Relaxed structures from a DFT study of these cases:
- dimethylbis(methylcyclopentadienyl)hafnium adsorbed on amorphous Al2O3 with 7.2 OH per nm²
- the reaction O-H* + Hf(MeCp)2Me2 → O-Hf(MeCp)2Me* + CH4 (Hf(MeCp)2Me2 = dimethylbis(methylcyclopentadienyl)hafnium) on amorphous Al2O3 with 7.2 OH per nm²
- the reaction O-H* + Hf(MeCp)2Me2 → O-Hf(MeCp)Me2* + MeCpH (Hf(MeCp)2Me2 = dimethylbis(methylcyclopentadienyl)hafnium) on amorphous Al2O3 with 7.2 OH per nm²
- the reaction Hf(MeCp)2Me2 → Hf(MeCp)2Me* + Me* (Hf(MeCp)2Me2 = dimethylbis(methylcyclopentadienyl)hafnium) on amorphous Al2O3 with 7.2 OH per nm²

They can include metastable forms and reference structures, such as a clean host or a free molecule. Learned potentials proposed many of the starting structures, and made any amorphous part.

A slab (Al72C14H48HfO122), relaxed in r2SCAN+rVV10 with the first 104 atoms held:
257
Lattice="14.9465 0 0 -0.4733 14.8365 0 0 0 35" pbc="T T F"
H 10.179 3.767 6
H 2.469 11.185 6
H 1.038 0.044 6.198
H 8.275 7.462 6.198
H 3.041 3.541 6.731
H 10.277 10.959 6.731
O 0.355 0.411 6.761
O 10.582 3.503 6.828
O 7.592 7.829 6.761
O 2.872 10.921 6.828
H 12.92 3.476 7.071
H 5.21 10.894 7.071
O 3.419 3.941 7.52
O 10.655 11.36 7.52
H 5.532 0.909 7.611
H 12.769 8.327 7.611
O 12.959 4.206 7.703
H 6.51 6.627 7.696
O 5.249 11.624 7.703
H 13.746 14.045 7.696
O 0.908 3.279 7.923
O 9.609 5.759 7.856
O 8.144 10.697 7.923
O 1.899 13.177 7.856
O 2.869 1.349 8.008
O 5.553 1.782 8.013
O 10.106 8.767 8.008
O 12.79 9.2 8.013
O 9.796 0.95 8.106
Al 0.861 1.464 8.097
Al 9.611 2.621 8.104
O 7.967 3.343 8.13
Al 11.228 4.802 8.081
O 2.086 8.368 8.106
Al 8.097 8.882 8.097
Al 1.901 10.039 8.104
O 0.257 10.761 8.13
Al 3.518 12.22 8.081
O 6.422 5.827 8.281
O 13.659 13.245 8.281
Al 8.092 5.105 8.485
Al 0.382 12.523 8.485
Al 4.02 2.601 8.626
O 11.853 6.381 8.639
Al 11.257 10.019 8.626
O 4.143 13.8 8.639
O 14.058 1.818 8.656
O 6.348 9.236 8.656
Al 2.06 4.405 8.78
Al 10.14 7.227 8.85
Al 9.296 11.824 8.78
Al 2.43 14.646 8.85
Al 14.329 3.702 8.858
Al 6.62 11.12 8.858
O 3.364 5.818 9.201
O 10.6 13.236 9.201
Al 6.812 2.434 9.336
O 10.482 3.667 9.326
Al 14.048 9.853 9.336
O 2.772 11.086 9.326
Al 10.332 0.011 9.432
O 1.192 0.202 9.424
Al 2.622 7.429 9.432
O 8.428 7.62 9.424
O 5.396 3.583 9.509
O 0.506 5.039 9.528
Al 5.085 5.312 9.5
O 12.633 11.001 9.509
O 7.743 12.458 9.528
Al 12.322 12.73 9.5
O 2.82 3.28 9.972
O 10.057 10.698 9.972
Al 12.64 7.015 10.114
Al 4.93 14.433 10.114
O 6.635 0.832 10.174
Al 13.199 1.684 10.16
O 8.344 5.219 10.245
O 13.872 8.251 10.174
Al 5.489 9.102 10.16
O 0.634 12.638 10.245
O 11.574 0.961 10.329
O 3.864 8.38 10.329
O 13.266 3.426 10.36
O 5.556 10.844 10.36
O 3.74 0.205 10.503
O 10.977 7.623 10.503
O 8.234 2.634 10.619
O 0.524 10.052 10.619
Al 7.493 6.852 10.739
O 1.411 7.275 10.674
Al -0.216 14.27 10.739
O 8.648 14.694 10.674
Al 9.451 3.925 10.782
Al 1.741 11.344 10.782
O 5.783 6.028 10.955
O 13.02 13.446 10.955
O 13.334 5.786 11.122
O 5.624 13.205 11.122
Al 0.322 5.853 11.183
Al 7.559 13.271 11.183
O 14.385 0.993 11.252
O 6.675 8.411 11.252
Al 7.978 1.094 11.604
Al 0.268 8.512 11.604
Al 2.66 3.555 11.641
Al 9.902 10.976 11.642
Al 12.508 4.332 11.704
Al 4.802 11.745 11.702
O 10.706 4.45 11.953
O 2.998 11.88 11.955
Al 2.942 0.414 12.09
Al 11.057 0.911 12.08
Al 10.181 7.834 12.09
Al 3.339 8.338 12.083
O 1.126 4.377 12.191
O 8.617 6.959 12.204
O 8.364 11.793 12.196
O 0.911 14.355 12.212
O 4.008 4.338 12.499
O 11.243 11.759 12.505
O 9.554 1.698 12.564
O 2.821 2.103 12.579
O 0.145 6.92 12.62
O 1.841 9.122 12.566
O 10.066 9.526 12.581
O 7.383 14.336 12.618
O 12.361 2.031 12.671
Al 5.186 5.758 12.686
O 4.654 9.455 12.666
Al 12.428 13.164 12.691
O 6.677 1.685 12.807
O 13.877 9.115 12.774
Al 13.96 1.238 12.898
Al 6.251 8.649 12.9
O 3.717 6.917 13.064
O 10.954 14.334 13.072
O 11.384 7.2 13.182
O 3.681 14.621 13.175
O 6.655 4.768 13.3
O 13.884 12.188 13.328
O 12.698 4.524 13.513
O 6.233 7.054 13.521
O 4.992 11.948 13.512
O 13.471 14.486 13.535
Al 7.846 6.295 13.714
Al 0.119 13.715 13.72
Al 5.426 0.781 13.803
Al 6.611 3.13 13.793
Al 10.818 4.872 13.822
Al 12.663 8.206 13.79
Al 13.886 10.53 13.837
Al 3.127 12.271 13.815
Al 0.68 3.844 13.871
Al 7.925 11.244 13.876
O 14.488 2.51 13.958
Al 3.667 3.437 14.044
O 6.77 9.927 13.962
Al 10.903 10.837 14.044
Al 9.524 2.042 14.293
O 9.153 5.245 14.342
Al 0.337 6.878 14.325
Al 1.772 9.474 14.31
O 1.404 12.581 14.336
Al 7.577 14.278 14.319
O 5.068 2.461 14.485
Al 12.564 2.794 14.461
O 10.8 3.171 14.549
O 12.302 9.872 14.506
Al 4.854 10.203 14.459
O 3.094 10.585 14.539
H 0.981 11.675 14.66
O 8.099 2.994 14.782
O 2.059 3.14 14.784
H 8.507 3.949 14.802
O 0.108 5.203 14.805
O 0.37 10.35 14.803
O 9.292 10.528 14.797
O 7.348 12.611 14.804
O 1.344 0.054 14.928
O 9.477 0.347 14.883
O 3.999 5.096 14.904
Al 3.501 6.977 14.933
O 13.629 7.218 14.923
O 1.786 7.753 14.874
O 11.187 12.497 14.916
Al 10.74 14.389 14.939
O 5.926 14.632 14.93
O 8.469 7.485 14.973
Al 13.161 5.434 15.099
Al 5.457 12.844 15.098
O 12.3 1.092 15.181
O 4.61 8.505 15.176
O 3.687 13.17 15.335
O 11.408 5.741 15.364
Al 1.568 1.649 15.66
Al 8.771 9.054 15.695
Al 9.805 6.447 15.776
O 13.127 3.779 15.945
H 4.108 4.963 15.859
O 5.408 11.203 15.945
H 11.219 12.433 15.887
Al 2.186 13.967 15.873
H 12.584 0.996 16.098
H 4.958 8.397 16.069
O 3.09 0.902 16.322
H 13.936 3.396 16.343
O 10.269 8.243 16.327
H 6.213 10.82 16.354
O 3.521 6.706 16.704
O 10.787 14.095 16.697
O 0.379 2.199 16.8
O 7.596 9.654 16.828
H 10.954 8.522 16.934
H 3.671 1.239 17.017
H 7.577 1.249 16.966
H 6.367 4.471 17.076
O 9.123 5.729 17.204
H 2.959 7.286 17.219
O 1.486 13.319 17.297
H 10.201 14.571 17.284
H 0.189 1.648 17.561
H 8.331 2.69 17.647
C 5.767 3.738 17.601
H 9.65 5.061 17.643
H 7.444 9.18 17.648
H 1.636 12.414 17.561
C 7.596 1.907 17.839
H 3.765 4.731 17.79
C 4.396 3.869 17.969
C 6.24 2.488 18.064
H 4.977 6.659 18.556
H 7.923 1.32 18.698
C 5.165 1.856 18.739
C 4.028 2.698 18.67
H 7.6 6.054 18.744
H 3.065 2.502 19.118
H 5.221 0.909 19.258
C 5.511 6.42 19.467
C 6.89 6.095 19.563
Hf 5.67 4.007 20.073
H 2.835 6.402 20.306
H 8.328 3.002 20.493
C 4.935 6.339 20.757
H 7.16 1.754 20.93
C 7.168 5.821 20.922
C 7.355 2.832 20.966
C 3.521 6.66 21.115
H 8.124 5.527 21.326
H 3.411 7.731 21.311
H 3.105 3.756 21.36
H 4.052 2.294 21.587
C 4.115 3.388 21.566
C 5.966 5.956 21.651
H 7.466 3.111 22.02
H 3.206 6.126 22.011
H 4.376 3.724 22.575
H 5.841 5.782 22.71

A slab (Al72C14H48HfO122), relaxed in r2SCAN+rVV10 with the first 104 atoms held:
257
Lattice="14.9465 0 0 -0.4733 14.8365 0 0 0 35" pbc="T T F"
H 10.179 3.767 6
H 2.469 11.185 6
H 1.038 0.044 6.198
H 8.275 7.462 6.198
H 3.041 3.541 6.731
H 10.277 10.959 6.731
O 0.355 0.411 6.761
O 10.582 3.503 6.828
O 7.592 7.829 6.761
O 2.872 10.921 6.828
H 12.92 3.476 7.071
H 5.21 10.894 7.071
O 3.419 3.941 7.52
O 10.655 11.36 7.52
H 5.532 0.909 7.611
H 12.769 8.327 7.611
O 12.959 4.206 7.703
H 6.51 6.627 7.696
O 5.249 11.624 7.703
H 13.746 14.045 7.696
O 0.908 3.279 7.923
O 9.609 5.759 7.856
O 8.144 10.697 7.923
O 1.899 13.177 7.856
O 2.869 1.349 8.008
O 5.553 1.782 8.013
O 10.106 8.767 8.008
O 12.79 9.2 8.013
O 9.796 0.95 8.106
Al 0.861 1.464 8.097
Al 9.611 2.621 8.104
O 7.967 3.343 8.13
Al 11.228 4.802 8.081
O 2.086 8.368 8.106
Al 8.097 8.882 8.097
Al 1.901 10.039 8.104
O 0.257 10.761 8.13
Al 3.518 12.22 8.081
O 6.422 5.827 8.281
O 13.659 13.245 8.281
Al 8.092 5.105 8.485
Al 0.382 12.523 8.485
Al 4.02 2.601 8.626
O 11.853 6.381 8.639
Al 11.257 10.019 8.626
O 4.143 13.8 8.639
O 14.058 1.818 8.656
O 6.348 9.236 8.656
Al 2.06 4.405 8.78
Al 10.14 7.227 8.85
Al 9.296 11.824 8.78
Al 2.43 14.646 8.85
Al 14.329 3.702 8.858
Al 6.62 11.12 8.858
O 3.364 5.818 9.201
O 10.6 13.236 9.201
Al 6.812 2.434 9.336
O 10.482 3.667 9.326
Al 14.048 9.853 9.336
O 2.772 11.086 9.326
Al 10.332 0.011 9.432
O 1.192 0.202 9.424
Al 2.622 7.429 9.432
O 8.428 7.62 9.424
O 5.396 3.583 9.509
O 0.506 5.039 9.528
Al 5.085 5.312 9.5
O 12.633 11.001 9.509
O 7.743 12.458 9.528
Al 12.322 12.73 9.5
O 2.82 3.28 9.972
O 10.057 10.698 9.972
Al 12.64 7.015 10.114
Al 4.93 14.433 10.114
O 6.635 0.832 10.174
Al 13.199 1.684 10.16
O 8.344 5.219 10.245
O 13.872 8.251 10.174
Al 5.489 9.102 10.16
O 0.634 12.638 10.245
O 11.574 0.961 10.329
O 3.864 8.38 10.329
O 13.266 3.426 10.36
O 5.556 10.844 10.36
O 3.74 0.205 10.503
O 10.977 7.623 10.503
O 8.234 2.634 10.619
O 0.524 10.052 10.619
Al 7.493 6.852 10.739
O 1.411 7.275 10.674
Al -0.216 14.27 10.739
O 8.648 14.694 10.674
Al 9.451 3.925 10.782
Al 1.741 11.344 10.782
O 5.783 6.028 10.955
O 13.02 13.446 10.955
O 13.334 5.786 11.122
O 5.624 13.205 11.122
Al 0.322 5.853 11.183
Al 7.559 13.271 11.183
O 14.385 0.993 11.252
O 6.675 8.411 11.252
Al 7.978 1.094 11.604
Al 0.268 8.512 11.604
Al 2.66 3.554 11.642
Al 9.903 10.974 11.645
Al 12.516 4.325 11.698
Al 4.802 11.746 11.703
O 10.712 4.47 11.942
O 2.997 11.884 11.952
Al 2.939 0.411 12.088
Al 11.051 0.919 12.085
Al 10.173 7.832 12.084
Al 3.336 8.343 12.083
O 1.124 4.377 12.192
O 8.614 6.942 12.217
O 8.368 11.791 12.201
O 0.907 14.354 12.215
O 4.001 4.341 12.502
O 11.242 11.754 12.515
O 9.555 1.704 12.568
O 2.819 2.1 12.575
O 0.143 6.922 12.62
O 1.836 9.121 12.57
O 10.057 9.517 12.575
O 7.383 14.338 12.619
O 12.362 2.048 12.662
Al 5.175 5.759 12.682
O 4.647 9.468 12.66
Al 12.425 13.171 12.691
O 6.63 1.689 12.756
O 13.865 9.116 12.767
Al 13.956 1.245 12.898
Al 6.237 8.663 12.894
O 3.719 6.923 13.064
O 10.966 14.339 13.068
O 11.369 7.185 13.181
O 3.667 14.605 13.179
O 6.637 4.778 13.313
O 13.872 12.19 13.339
O 12.707 4.541 13.506
O 6.223 7.072 13.528
O 4.992 11.955 13.514
O 13.472 14.492 13.537
Al 7.804 6.287 13.704
Al 0.114 13.718 13.724
Al 5.423 0.782 13.78
Al 6.64 3.114 13.796
Al 10.849 4.885 13.786
Al 12.657 8.202 13.775
Al 13.878 10.528 13.839
Al 3.131 12.294 13.811
Al 0.683 3.844 13.873
Al 7.927 11.248 13.884
O 14.481 2.518 13.961
Al 3.669 3.433 14.047
O 6.772 9.928 13.956
Al 10.899 10.844 14.059
Al 9.495 2.063 14.314
O 9.117 5.175 14.31
Al 0.342 6.883 14.325
Al 1.772 9.481 14.314
O 1.401 12.585 14.334
Al 7.58 14.292 14.323
O 5.065 2.456 14.483
Al 12.555 2.799 14.46
O 10.799 3.199 14.525
O 12.289 9.859 14.508
Al 4.847 10.217 14.465
O 3.088 10.6 14.534
H 8.69 4.25 14.619
H 0.984 11.684 14.658
O 8.082 2.957 14.751
O 2.054 3.124 14.786
O 0.11 5.207 14.805
O 0.362 10.342 14.801
O 9.29 10.497 14.805
O 7.354 12.617 14.806
O 1.342 0.051 14.941
O 9.493 0.34 14.871
O 3.942 5.084 14.917
Al 3.501 6.985 14.939
O 13.624 7.219 14.915
O 1.788 7.757 14.879
O 11.152 12.495 14.93
Al 10.732 14.403 14.941
O 5.919 14.634 14.915
O 8.518 7.427 14.978
Al 13.17 5.439 15.089
Al 5.46 12.853 15.1
O 12.295 1.11 15.175
O 4.602 8.518 15.176
O 11.392 5.763 15.335
O 3.684 13.178 15.346
Al 1.544 1.648 15.669
Al 8.729 9.039 15.696
Al 9.838 6.47 15.836
O 13.109 3.802 15.945
H 3.957 5.005 15.888
O 5.406 11.212 15.942
H 11.171 12.447 15.903
Al 2.176 13.957 15.883
H 12.563 1.014 16.098
H 4.952 8.396 16.068
H 13.914 3.411 16.349
O 3.056 0.903 16.368
H 6.206 10.812 16.354
O 10.189 8.208 16.461
H 6.736 2.985 16.704
O 3.577 6.685 16.699
O 10.805 14.117 16.7
O 0.341 2.207 16.789
O 7.528 9.638 16.789
H 3.68 1.227 17.02
H 10.881 8.534 17.036
H 9.862 4.597 17.072
O 9.331 5.405 17.147
H 8.975 2.447 17.212
H 7.08 6.783 17.242
H 3.029 7.207 17.285
O 1.467 13.289 17.291
H 10.27 14.664 17.276
H 5.39 5.239 17.415
H 7.284 9.012 17.485
H 0.168 1.69 17.577
H 1.668 12.399 17.575
C 6.429 3.277 17.696
H 10.503 3.12 17.781
C 9.467 2.897 18.082
C 5.742 4.451 18.062
C 7.409 6.803 18.288
H 8.268 7.478 18.371
H 9.555 2.109 18.84
H 7.245 1.621 18.949
C 6.718 2.56 18.888
H 6.591 7.216 18.888
H 11.955 4.509 19.04
Hf 8.116 4.665 18.951
C 5.614 4.485 19.475
H 4.56 6.334 19.601
H 10.429 6.776 19.629
H 11.541 3.024 19.896
C 6.204 3.296 19.971
C 11.593 4.108 19.989
C 9.88 6.034 20.19
C 4.873 5.522 20.256
C 10.276 4.693 20.373
H 3.974 5.096 20.71
H 12.339 4.343 20.753
C 8.64 6.239 20.843
H 8.086 7.163 20.879
H 6.255 3.002 21.009
C 9.242 4.05 21.104
H 5.472 5.951 21.062
H 9.238 3.01 21.397
C 8.252 5.015 21.419
H 7.356 4.845 21.994

A slab (Al72C14H48HfO122), relaxed in r2SCAN+rVV10 with the first 104 atoms held:
257
Lattice="14.9465 0 0 -0.4733 14.8365 0 0 0 35" pbc="T T F"
H 10.179 3.767 6
H 2.469 11.185 6
H 1.038 0.044 6.198
H 8.275 7.462 6.198
H 3.041 3.541 6.731
H 10.277 10.959 6.731
O 0.355 0.411 6.761
O 10.582 3.503 6.828
O 7.592 7.829 6.761
O 2.872 10.921 6.828
H 12.92 3.476 7.071
H 5.21 10.894 7.071
O 3.419 3.941 7.52
O 10.655 11.36 7.52
H 5.532 0.909 7.611
H 12.769 8.327 7.611
O 12.959 4.206 7.703
H 6.51 6.627 7.696
O 5.249 11.624 7.703
H 13.746 14.045 7.696
O 0.908 3.279 7.923
O 9.609 5.759 7.856
O 8.144 10.697 7.923
O 1.899 13.177 7.856
O 2.869 1.349 8.008
O 5.553 1.782 8.013
O 10.106 8.767 8.008
O 12.79 9.2 8.013
O 9.796 0.95 8.106
Al 0.861 1.464 8.097
Al 9.611 2.621 8.104
O 7.967 3.343 8.13
Al 11.228 4.802 8.081
O 2.086 8.368 8.106
Al 8.097 8.882 8.097
Al 1.901 10.039 8.104
O 0.257 10.761 8.13
Al 3.518 12.22 8.081
O 6.422 5.827 8.281
O 13.659 13.245 8.281
Al 8.092 5.105 8.485
Al 0.382 12.523 8.485
Al 4.02 2.601 8.626
O 11.853 6.381 8.639
Al 11.257 10.019 8.626
O 4.143 13.8 8.639
O 14.058 1.818 8.656
O 6.348 9.236 8.656
Al 2.06 4.405 8.78
Al 10.14 7.227 8.85
Al 9.296 11.824 8.78
Al 2.43 14.646 8.85
Al 14.329 3.702 8.858
Al 6.62 11.12 8.858
O 3.364 5.818 9.201
O 10.6 13.236 9.201
Al 6.812 2.434 9.336
O 10.482 3.667 9.326
Al 14.048 9.853 9.336
O 2.772 11.086 9.326
Al 10.332 0.011 9.432
O 1.192 0.202 9.424
Al 2.622 7.429 9.432
O 8.428 7.62 9.424
O 5.396 3.583 9.509
O 0.506 5.039 9.528
Al 5.085 5.312 9.5
O 12.633 11.001 9.509
O 7.743 12.458 9.528
Al 12.322 12.73 9.5
O 2.82 3.28 9.972
O 10.057 10.698 9.972
Al 12.64 7.015 10.114
Al 4.93 14.433 10.114
O 6.635 0.832 10.174
Al 13.199 1.684 10.16
O 8.344 5.219 10.245
O 13.872 8.251 10.174
Al 5.489 9.102 10.16
O 0.634 12.638 10.245
O 11.574 0.961 10.329
O 3.864 8.38 10.329
O 13.266 3.426 10.36
O 5.556 10.844 10.36
O 3.74 0.205 10.503
O 10.977 7.623 10.503
O 8.234 2.634 10.619
O 0.524 10.052 10.619
Al 7.493 6.852 10.739
O 1.411 7.275 10.674
Al -0.216 14.27 10.739
O 8.648 14.694 10.674
Al 9.451 3.925 10.782
Al 1.741 11.344 10.782
O 5.783 6.028 10.955
O 13.02 13.446 10.955
O 13.334 5.786 11.122
O 5.624 13.205 11.122
Al 0.322 5.853 11.183
Al 7.559 13.271 11.183
O 14.385 0.993 11.252
O 6.675 8.411 11.252
Al 7.978 1.094 11.604
Al 0.268 8.512 11.604
Al 2.655 3.525 11.645
Al 12.509 4.338 11.698
Al 9.866 10.912 11.681
Al 4.822 11.743 11.716
O 3.018 11.89 11.944
Al 11.027 0.941 12.039
O 10.699 4.415 11.979
Al 2.89 0.366 12.098
Al 10.098 7.825 12.06
Al 3.364 8.348 12.087
O 1.109 4.347 12.194
O 8.606 6.809 12.208
O 8.37 11.867 12.182
O 0.838 14.356 12.265
O 9.55 9.411 12.407
O 3.995 4.327 12.497
O 9.535 1.691 12.595
O 2.833 2.07 12.582
O 0.141 6.923 12.614
O 1.86 9.126 12.562
O 11.212 11.685 12.616
Al 12.424 13.135 12.636
O 7.385 14.356 12.617
O 6.589 1.683 12.736
O 12.35 1.998 12.709
Al 5.183 5.743 12.688
O 4.695 9.455 12.677
O 13.891 9.137 12.813
Al 13.973 1.238 12.881
Al 6.307 8.651 12.905
O 10.921 14.296 12.896
O 3.722 6.914 13.057
O 11.339 7.392 13.201
O 13.888 12.198 13.249
O 3.618 14.52 13.204
O 6.616 4.726 13.363
O 12.676 4.478 13.511
O 6.24 7.05 13.532
O 5.033 11.963 13.537
O 13.379 14.504 13.534
Al 5.415 0.722 13.74
Al 7.811 6.234 13.709
Al 6.619 3.058 13.845
Al 10.801 4.717 13.842
Al 12.626 8.322 13.841
Al 13.935 10.575 13.832
Al 7.978 11.245 13.825
Al 3.196 12.376 13.793
Al 0.665 3.842 13.878
Al 0.006 13.707 13.882
O 14.471 2.484 14
Al 3.678 3.428 14.036
O 6.858 9.899 13.981
Al 9.458 1.987 14.342
Al 0.309 6.913 14.319
Al 1.797 9.512 14.301
Al 7.589 14.239 14.306
O 9.081 5.07 14.35
Al 4.847 10.218 14.433
Al 11.044 11.219 14.366
O 1.461 12.663 14.355
O 5.029 2.388 14.511
Al 12.572 2.723 14.514
O 3.103 10.645 14.513
O 10.803 3.059 14.61
O 12.345 10.018 14.577
H 8.654 4.204 14.701
H 1.08 11.756 14.683
Al 10.794 14.386 14.675
O 8.031 2.806 14.836
O 2.061 3.159 14.786
O 0.078 5.22 14.782
O 0.41 10.403 14.806
O 9.404 10.62 14.761
O 7.395 12.581 14.82
O 1.397 0.14 14.91
O 9.573 0.241 14.887
O 3.985 5.078 14.902
Al 3.485 6.982 14.914
O 13.588 7.236 14.917
O 8.584 7.425 14.906
O 1.769 7.773 14.869
O 5.941 14.621 14.876
Al 13.147 5.44 15.046
O 11.3 12.791 15.12
O 4.567 8.513 15.163
O 12.291 0.959 15.314
O 11.367 5.713 15.273
Al 5.507 12.839 15.268
O 3.726 13.177 15.419
Al 8.84 9.076 15.511
H 13.129 0.586 15.631
Al 1.598 1.689 15.684
O 14.078 13.3 15.747
Al 9.907 6.551 15.833
H 13.211 12.868 15.823
Al 2.201 13.989 15.805
O 13.105 3.795 15.943
H 4.012 5.038 15.875
O 5.425 11.107 15.942
H 4.767 8.459 16.106
O 10.365 8.325 16.224
H 6.243 10.716 16.314
O 3.089 0.909 16.421
H 13.907 3.433 16.37
H -0.243 13.109 16.491
H 3.946 1.284 16.63
O 3.539 6.678 16.681
O 7.737 9.626 16.748
O 0.376 2.212 16.803
H 10.944 8.651 16.912
H 9.002 12.647 16.937
H 6.755 12.912 17.048
H 2.874 7.087 17.233
O 1.341 13.281 17.166
O 9.278 5.918 17.302
H 5.962 14.5 17.339
H 9.202 0.45 17.424
H 7.482 8.988 17.419
H 1.7 12.469 17.526
H 0.251 1.734 17.624
H 9.534 5.041 17.584
C 6.115 13.49 17.721
H 5.162 12.993 17.905
C 9.227 13.156 17.865
C 9.088 14.545 18.121
H 9.574 10.474 18.45
H 6.726 1.919 18.74
H 11.205 11.02 18.874
C 9.715 12.527 19.031
H 7.459 10.713 19.079
C 10.145 11.103 19.135
C 9.483 14.779 19.453
Hf 7.38 13.451 19.599
H 4.475 14.731 19.653
C 6.994 2.007 19.795
H 8.019 2.372 19.849
H 9.976 0.901 19.947
C 7.105 11.266 19.954
C 9.839 13.532 20.028
H 10.02 10.709 20.144
H 6.046 11.027 20.093
H 6.35 2.776 20.229
C 5.291 14.623 20.352
C 6.831 0.709 20.519
H 7.636 10.871 20.827
H 10.191 13.375 21.038
C 5.477 13.549 21.247
H 4.843 12.683 21.343
C 7.668 0.189 21.538
H 8.568 0.656 21.908
C 6.665 13.79 21.975
H 7.092 13.143 22.726
